Relaxed structures: amorphous Zn51Si23W20Ga6 oxide

A learned potential made each cell by melting and quenching, and DFT then relaxed it at 0 K.

A cell of the glass, with its volume free (Ga2O65Si9W8Zn20), relaxed in r2SCAN+rVV10:
104
Lattice="11.228 0 0 0 11.228 0 0 0 11.228" pbc="T T T"
O 10.461 4.642 0.369
O 3.895 1.278 0.508
W 5.673 1.381 0.593
Si 0.848 4.703 0.612
W 9.094 3.019 0.744
Zn 11.21 9.74 0.712
O 0.943 0.168 0.779
O 8.222 1.418 0.779
O 10.652 7.725 0.821
O 1.617 3.319 0.955
O 4.261 9.295 1.206
Zn 4.321 6.048 1.264
O 1.685 8.534 1.397
Zn 7.663 6.015 1.478
O 8.095 4.148 1.669
Zn 6.193 8.55 1.662
O 1.081 5.817 1.79
O 5.959 6.695 1.797
Zn 0.949 1.681 1.861
Si 0.594 7.362 1.869
O 10.387 2.596 2.006
O 9.729 10.159 2.04
Si 3.113 8.639 2.18
O 5.9 1.578 2.45
O 3.408 7.101 2.641
O 6.863 10.092 2.568
O 8.099 7.282 3.16
W 8.491 10.51 3.234
O 0.241 7.776 3.379
O 2.99 9.524 3.528
O 3.603 2.262 3.694
O 8.627 0.964 3.781
O 0.617 1.469 3.869
Si 5.106 1.774 3.855
Zn 9.955 2.366 3.86
Zn 9.724 7.738 4.099
O 6.615 5.405 4.21
Si 6.947 7.009 4.301
O 5.593 7.959 4.308
Zn 4.718 9.762 4.336
Zn 3.943 6.693 4.504
O 1.075 4.422 4.555
O 5.356 0.349 4.701
Zn 1.579 8.446 4.729
O 8.806 9.5 4.698
O 5.976 2.831 4.778
Zn 2.831 3.59 4.831
O 0.462 9.958 5.016
Si 5.848 4.394 5.222
O 4.307 4.871 5.17
O 9.659 3.625 5.264
W 0.839 0.422 5.35
O 10.318 6.432 5.412
O 2.39 7.007 5.528
W 11.024 4.843 5.714
O 7.612 7.181 5.796
O 2.438 0.571 6.06
O 3.736 9.52 6.172
Ga 6.093 0.624 6.413
O 10.841 0.973 6.495
O 7.726 1.304 6.48
O 2.55 3.056 6.704
Zn 8.201 3.178 6.652
O 6.65 4.447 6.667
Zn 8.062 8.734 6.782
O 6.406 9.977 6.951
O 5.07 7.329 7.202
Zn 9.183 0.36 7.285
O 0.56 5.049 7.279
Zn 2.08 6.449 7.272
Zn 6.79 6.212 7.397
W 4.852 9.049 7.415
O 9.629 9.64 7.421
O 4.687 0.988 7.515
O 1.029 8.407 7.653
W 3.055 1.808 7.859
O 9.66 3.212 7.878
O 7.404 7.654 8.497
O 1.723 0.861 8.614
O 3.229 5.827 8.57
W 10.82 8.801 8.584
O 4.151 9.491 9.027
O 8.845 0.974 9.079
O 10.317 7.179 9.066
Si 9.475 2.489 9.275
O 3.468 2.789 9.255
O 0.161 9.89 9.891
Si 2.985 5.828 10.122
Si 7.654 8.015 10.082
O 8.693 9.272 10.126
Zn 0.722 0.759 10.235
O 8.515 3.445 10.224
O 10.638 2.231 10.406
O 1.425 5.41 10.478
Zn 8.148 11.08 10.483
Ga 4.438 8.719 10.668
Zn 10.028 6.355 10.784
O 3.377 7.263 10.819
O 6.249 8.463 10.802
O 8.143 6.707 10.926
O 6.248 11.197 10.862
O 5.987 2.862 11.011
O 3.874 4.843 11.113
Zn 3.263 3.022 11.165

A cell of the glass, with its volume free (Ga2O61Si9W7Zn19), relaxed in r2SCAN+rVV10:
98
Lattice="11.0623 0 0 0 11.0623 0 0 0 11.0623" pbc="T T T"
W 2.361 2.283 0.089
O 3.271 9.135 0.095
O 6.86 4.943 0.269
O 1.087 7.697 0.374
Ga 7.884 7.725 0.354
O 0.622 5.116 0.48
Zn 2.679 5.524 0.579
O 9.585 7.298 0.844
W 4.853 8.327 0.81
O 3.688 1.554 1.017
O 7.013 1.959 1.048
O 0.958 2.666 1.127
Zn 10.828 8.772 1.383
O 5.396 9.984 1.44
Zn 5.344 0.888 1.62
O 9.426 4.016 1.609
Zn 7.401 3.884 1.735
O 3.907 7.022 1.686
O 6.628 7.732 1.678
W 0.014 4.404 2.113
O 2.293 4.788 2.484
O 8.545 10.37 2.54
Zn 7.841 1.111 2.569
Zn 6.955 9.323 2.75
O 10.833 5.872 3.076
O 10.68 9.028 3.237
O 10.696 0.55 3.402
O 2.212 1.564 3.41
Zn 3.107 6.32 3.437
O 5.991 0.718 3.498
Zn 2.997 3.259 3.527
O 6.901 4 3.535
O 0.039 3.277 3.635
Si 9.731 10.31 3.686
O 8.659 2.075 3.939
Si 0.954 1.037 4.192
O 5.967 9.311 4.397
O 4.627 6.179 4.598
Si 5.496 10.845 4.709
O 4.29 3.554 4.808
O 2.42 7.663 4.782
Zn 0.729 8.643 4.757
W 7.931 3.385 4.908
O 3.897 10.828 4.925
Zn 10.414 6.161 5.019
O 1.343 10.671 4.986
O 8.557 5.43 5.12
O 9.15 10.187 5.153
Si 11.054 3.398 5.282
Zn 5.641 7.696 5.4
O 0.732 1.971 5.593
O 0.721 4.805 5.572
Si 4.684 4.871 5.615
Si 2.67 10.724 5.94
O 6.928 2.6 6.049
O 9.62 3.353 6.005
O 10.588 7.773 6.027
O 6.239 5.122 6.148
O 6.024 0.175 6.22
O 7.423 7.541 6.306
Si 7.626 5.937 6.377
Si 2.872 7.759 6.377
Zn 8.925 8.834 6.449
O 2.535 9.327 6.718
O 4.399 7.622 6.913
O 3.727 4.941 6.953
O 2.637 0.705 7.173
Zn 1.799 4.953 7.244
O 1.901 6.889 7.32
Zn 1.48 2.046 7.742
O 8.274 5.371 7.748
Zn 0.246 7.795 7.949
W 6.097 0.115 8.055
O 0.702 3.641 8.138
Zn 10.019 4.437 8.313
O 9.869 9.236 8.303
Zn 4.15 6.27 8.435
O 7.467 10.127 8.373
O 4.639 10.447 8.743
Zn 2.677 10.548 8.847
O 5.701 5.17 8.881
O 6.387 1.607 8.953
O 10.701 6.236 8.987
O 1.62 8.976 9.15
O 9.142 0.868 9.616
O 8.507 3.755 9.604
W 7.302 5.205 9.604
O 1.975 1.209 9.728
O 7.928 6.892 9.779
W 9.279 10.165 9.773
O 2.971 6.702 9.996
Zn 7.79 2.083 10.318
O 5.487 7.815 10.347
Si 2.238 8.125 10.361
O 3.006 3.825 10.594
Ga 10.78 6.514 10.742
O 7.968 9.505 10.833
O 10.612 10.009 10.934

A cell of the glass, with its volume free (Ga2O62Si8W8Zn19), relaxed in r2SCAN+rVV10:
99
Lattice="11.5398 0 0 0 11.5398 0 0 0 11.5398" pbc="T T T"
O 1.082 8.791 0.218
Ga 7.935 8.86 0.31
W 2.637 8.081 0.638
Si 6.673 5.867 0.76
Zn 7.324 0.476 0.873
O 10.414 5.694 0.923
O 7.791 7.092 1.045
O 7.46 4.54 1.151
O 9.806 8.585 1.166
O 8.404 1.944 1.266
O 3.676 9.328 1.298
O 7.522 10.198 1.441
O 5.319 6.246 1.537
Zn 5.634 9.674 1.604
O 2.369 6.877 1.97
W 9.949 6.98 2.039
O 5.415 0.078 2.053
Zn 7.786 3.232 2.568
O 11.434 7.267 2.926
O 6.074 2.468 3.129
Zn 4.193 5.69 3.069
O 5.974 8.448 3.225
Zn 6.918 6.763 3.25
O 8.838 6.388 3.394
W 5.317 0.959 3.608
Ga 1.692 7.504 3.676
O 2.729 4.59 3.822
O 5.92 5.234 3.905
O 1.439 9.287 3.895
O 3.659 1.527 3.962
O 3.664 7.421 4.142
O 4.408 10.451 4.18
O 0.238 0.133 4.315
O 8.534 3.706 4.25
Zn 1.918 1.222 4.365
O 11.095 4.8 4.369
W 4.836 8.814 4.643
O 6.494 0.449 4.931
O 0.833 2.685 4.939
Si 0.905 10.345 4.945
W 1.391 4.517 5.009
W 9.456 5.057 5.227
O 1.336 6.514 5.198
Zn 7.594 2.117 5.527
Si 6.177 4.859 5.469
Zn 11.049 1.476 5.643
O 2.204 11.113 5.718
O 7.561 5.748 5.802
O 9.95 6.673 5.874
O 6.129 8.898 5.867
O 6.279 3.361 5.973
O 9.264 1.218 6.125
O 4.938 5.635 6.222
O 0.054 9.672 6.199
O 3.449 8.937 6.271
O 9.735 4.025 6.63
O 1.953 4.396 6.622
Zn 2.15 7.491 6.644
Zn 6.303 10.815 6.721
Si 3.252 10.473 6.828
O 4.526 11.286 7.201
Zn 7.534 6.897 7.441
O 0.178 0.493 7.477
Zn 10.681 7.33 7.484
O 7.232 0.838 7.578
Si 8.877 0.803 7.663
Si 4.644 5.956 7.769
O 3.126 6.437 7.976
O 8.93 8.149 7.962
W 0.446 10.363 7.973
O 9.356 10.77 7.981
O 0.814 8.117 8.085
O 5.678 7.156 8.219
O 2.27 10.357 8.18
O 6.915 9.792 8.428
Zn 9.214 3.783 8.497
O 10.973 5.58 8.508
O 7.807 5.205 8.553
O 5.099 4.697 8.72
Si 8.49 9.529 8.686
O 9.228 1.879 8.797
Zn 6.788 1.61 9.281
Zn 1.885 6.948 9.332
Si 6.552 4.735 9.461
O 11.43 10.233 9.638
O 6.931 3.314 10.102
Zn 5.339 7.561 10.054
Zn 6.111 10.421 10.051
W 10.871 5.653 10.294
O 8.791 9.532 10.301
O 10.171 7.274 10.374
O 9.849 4.118 10.455
O 3.404 7.487 10.632
O 6.312 0.548 10.736
O 1.084 5.815 10.708
O 6.348 5.862 10.678
Zn 10.756 9.066 11.001
O 6.067 8.865 11.186
Zn 8.442 3.229 11.451

A cell of the glass, with its volume free (Ga2O61Si9W7Zn19), relaxed in r2SCAN+rVV10:
98
Lattice="10.9756 0 0 0 10.9756 0 0 0 10.9756" pbc="T T T"
Zn 5.794 8.004 0.042
O 0.384 3.244 0.161
O 10.608 6.611 0.217
W 8.848 6.406 0.297
Zn 0.381 10.396 0.296
Si 10.01 2.375 0.417
Zn 3.906 5.511 0.508
O 1.445 8.886 0.526
O 4.278 10.327 0.481
O 7.666 10.789 0.456
W 3.327 0.919 0.591
O 8.851 8.422 0.638
O 2.988 2.834 0.725
O 5.488 4.319 0.901
O 10.263 0.85 0.954
Si 1.63 3.639 1.115
O 2.083 5.205 1.129
O 4.354 7.261 1.141
Zn 3.144 8.789 1.224
O 8.957 2.966 1.486
Si 7.913 9.432 1.46
O 6.496 8.734 1.748
O 8.535 5.837 1.945
O 6.227 1.706 2.033
Zn 8.258 1.104 2.089
O 2.77 0.715 2.376
W 5.67 3.351 2.376
O 1.168 3.389 2.684
O 8.46 10.151 2.813
Zn 8.877 4.22 2.938
Zn 5.315 7.78 2.913
Zn 1.502 5.396 3.021
O 3.965 9.304 2.994
O 4.084 3.407 3.344
O 6.868 4.125 3.365
O 0.078 6.562 3.413
Zn 1.877 1.98 3.72
O 1.471 9.107 3.691
O 8.659 1.756 3.858
W 3.183 10.251 4.315
O 2.857 5.54 4.351
W 0.438 7.909 4.536
O 5.268 7.089 4.637
O 4.34 0.57 4.743
O 9.368 3.998 4.748
Zn 8.373 9.802 4.683
Si 3.683 4.218 4.751
O 1.594 0.412 4.924
O 9.921 8.672 5.04
O 2.701 3.037 5.424
W 8.754 1.992 5.591
O 4.89 4.508 5.678
Zn 3.555 7.055 5.665
O 3.417 9.169 5.65
Ga 6.62 7.082 5.847
O 10.66 1.828 5.903
O 1.457 7.396 5.918
O 7.239 8.822 5.856
O 8.579 0.278 6.035
O 6.924 2.289 5.951
O 7.621 5.538 6.042
Si 9.132 4.875 6.101
Si 0.779 0.737 6.346
Zn 5.393 1.138 6.315
O 10.237 5.923 6.478
Zn 6.365 4.015 6.655
O 0.153 10.388 7.018
Si 2.852 2.704 7.07
O 8.95 3.525 7.077
O 5.628 10.387 7.067
O 1.84 1.465 7.334
O 3.819 6.393 7.409
O 4.351 2.294 7.515
Zn 0.557 6.621 7.595
O 6.386 7.472 7.694
O 2.45 4.053 7.847
W 6.885 9.377 7.795
O 8.784 9.176 7.923
Si 10.354 9.547 8.203
Si 3.06 5.469 8.445
O 6.518 4.085 8.583
O 0.188 8.234 8.577
O 7.333 0.19 8.735
Zn 8.386 3.63 8.969
Zn 6.147 5.973 8.951
O 1.746 6.162 9.082
Zn 4.982 3.143 9.335
O 6.03 9.137 9.469
O 10.296 10.491 9.538
O 4.186 5.053 9.594
Ga 8.712 0.34 9.915
O 9.18 2.143 9.97
O 8.914 4.949 10.209
Zn 5.906 0.004 10.252
Zn 1.031 7.514 10.285
O 4.774 1.588 10.426
O 7.105 6.725 10.458
O 1.937 0.58 10.587

A cell of the glass, with its volume free (Ga2O62Si8W8Zn19), relaxed in r2SCAN+rVV10:
99
Lattice="10.8729 0 0 0 10.8729 0 0 0 10.8729" pbc="T T T"
W 2.12 7.057 0.141
O 9.687 6.02 0.156
O 1.491 8.696 0.308
Zn 9.417 1.097 0.43
O 6.68 6.839 0.402
O 0.534 3.553 0.553
O 4.555 9.652 0.562
O 5.082 1.568 0.689
W 1.594 2.24 1.034
Zn 9.59 4.299 0.979
O 0.327 0.777 1.178
O 3.135 3.149 1.32
O 6.055 4.405 1.453
O 2.856 0.51 1.723
Si 6.35 5.98 1.743
W 4.719 0.06 1.758
O 2.076 6.348 1.766
Zn 1.305 10.053 1.764
O 6.621 10.349 1.878
Ga 4.886 3.185 2.046
O 8.685 1.162 2.246
O 5.146 6.799 2.418
O 7.75 5.97 2.578
O 9.07 9.483 2.722
Si 7.941 10.669 2.738
O 1.141 2.437 2.948
O 9.67 4.191 2.883
O 5.485 1.649 3.078
O 0.75 8.773 3.135
Zn 10.062 2.169 3.221
Si 8.992 5.56 3.491
O 9.999 6.894 3.468
O 4.299 10.246 3.493
O 4.049 3.993 3.617
Zn 1.464 6.889 3.592
Si 10.065 8.551 3.629
Zn 4.253 5.887 3.766
Ga 2.31 3.494 3.907
O 7.414 0.175 4.286
O 7.303 8.176 4.255
O 1.344 5.031 4.395
Si 6.347 1.478 4.498
Zn 3.905 8.796 4.637
O 7.316 2.758 4.687
O 3.089 7.108 4.775
Zn 3.661 0.664 4.953
O 8.568 5.203 5.003
O 10.007 1.416 5.079
O 5.77 5.982 5.186
O 9.881 8.998 5.172
O 2.567 2.25 5.31
Zn 9.128 3.146 5.568
Zn 6.681 4.304 5.594
Zn 9.026 10.718 5.604
O 5.316 1.254 5.691
W 6.59 7.549 5.685
O 2.6 10.022 5.773
Si 0.998 4.997 6.033
Zn 0.758 1.823 6.085
O 5.293 8.723 6.079
O 0.099 3.658 6.24
O 0.118 6.294 6.437
Zn 3.635 3.123 6.724
Zn 3.494 6.505 6.716
O 2.468 4.841 6.763
O 7.961 7.284 6.844
Zn 9.164 5.634 6.939
Zn 9.954 8.071 6.937
O 5.337 3.98 7.023
O 8.186 3.946 7.118
O 8.292 10.027 7.241
W 2.037 9.6 7.457
O 1.454 0.896 7.581
O 0.296 9.412 7.629
O 2.603 7.951 7.654
O 5.13 6.504 7.866
O 8.895 1.657 8.307
O 3.771 2.015 8.345
W 5.668 4.932 8.583
O 9.712 7.087 8.731
Si 2.518 1.116 8.772
W 8.432 3.222 8.906
O 10.02 4.454 8.886
W 7.651 10.207 8.912
O 2.955 10.382 8.902
O 6.23 0.345 9.02
O 6.62 3.009 9.093
O 7.386 5.31 9.162
O 6.976 8.601 9.39
Si 10.406 5.882 9.578
Zn 5.181 1.876 9.666
O 4.482 4.514 9.764
O 1.157 6.086 9.753
Zn 8.097 6.981 10.004
O 1.953 1.643 10.157
O 8.856 10.547 10.184
O 3.763 7.175 10.436
O 8.841 2.904 10.719
Zn 5.441 8.14 10.727

A cell of the glass, with its volume free (Ga4O64Si9W7Zn19), relaxed in r2SCAN+rVV10:
103
Lattice="11.4089 0 0 0 11.4089 0 0 0 11.4089" pbc="T T T"
Zn 10.941 3.231 0.124
O 10.433 5.114 0.235
O 2.856 7.454 0.327
O 5.453 7.148 0.472
O 1.419 10.069 0.544
O 8.982 2.895 0.702
Si 2.627 11.334 0.661
O 3.649 1.437 0.754
Zn 8.513 4.739 0.866
Si 7.011 6.999 0.869
Zn 7.976 10.16 0.932
O 6.693 0.445 1.088
O 1.191 3.302 1.169
Zn 4.185 8.479 1.25
O 9.526 11.23 1.301
O 3.754 10.417 1.457
Zn 11.3 10.629 1.52
O 1.404 0.707 1.58
O 7.347 8.405 1.694
Ga 9.268 1.525 1.92
O 3.993 3.983 1.935
O 7.301 5.731 1.915
Si 1.039 2.143 2.291
Zn 3.995 2.109 2.572
Si 6.725 0.651 2.702
O 10.88 2.039 2.81
O 4.863 8.772 3.107
O 7.886 1.695 3.159
O 2.187 5.94 3.177
O 7.339 10.571 3.167
O 5.255 0.887 3.363
W 3.619 5.021 3.382
Zn 3.91 10.624 3.378
O 2.155 2.333 3.451
O 11.253 10.272 3.483
O 4.982 6.128 3.606
Zn 6.888 5.735 3.739
W 6.559 8.948 3.704
O 7.499 7.565 4.212
O 10.134 4.397 4.507
O 2.65 10.947 4.677
Zn 10.353 2.57 4.813
O 3.658 3.944 4.862
Zn 2.287 1.352 5.142
W 10.996 10.831 5.137
O 7.637 4.953 5.23
O 0.194 1.159 5.335
O 6.123 9.622 5.3
O 9.242 10.908 5.432
O 9.964 6.997 5.481
W 9.427 5.425 5.852
Zn 7.502 10.591 6.232
O 0.475 9.825 6.282
Zn 2.466 9.933 6.252
O 3.625 1.901 6.414
Si 4.063 3.474 6.41
O 5.719 3.568 6.356
Zn 7.144 2.234 6.499
O 8.982 2.674 6.555
O 5.635 6.713 6.632
O 3.34 8.316 6.582
Ga 6.546 5.149 6.939
O 6.345 0.61 6.984
O 10.548 4.642 7.181
O 3.342 4.574 7.293
O 8.222 5.732 7.41
W 4.652 7.819 7.662
Ga 4.674 0.856 7.85
Si 9.861 3.287 7.824
O 3.268 11.007 7.812
O 8.093 9.839 7.872
O 11.106 2.306 8.067
O 5.636 9.155 8.318
O 4.677 2.528 8.664
O 0.935 0.217 8.816
Zn 2.397 4.294 8.833
O 6.227 4.76 8.86
O 4.018 6.9 9.016
O 10.005 6.508 9.146
Si 2.273 10.759 9.092
O 9.005 3.622 9.165
O 2.011 9.177 9.229
W 7.122 10.538 9.202
Si 0.488 1.683 9.348
Zn 8.134 5.575 9.325
O 5.485 0.055 9.496
O 8.123 0.559 9.595
Si 5.351 3.622 9.64
O 1.742 2.693 9.696
O 1.243 5.59 9.765
Zn 8.203 2.287 10.38
O 4.02 4.325 10.4
W 11.143 6.266 10.421
O 2.927 11.37 10.444
O 10.935 1.599 10.624
O 7.419 9.503 10.605
O 6.284 2.838 10.731
Zn 4.065 6.228 10.854
Ga 1.715 8.587 10.93
O 7.936 6.398 11.063
Zn 5.37 1.08 11.186
O 11.402 7.883 11.151
Zn 2.785 3.07 11.399
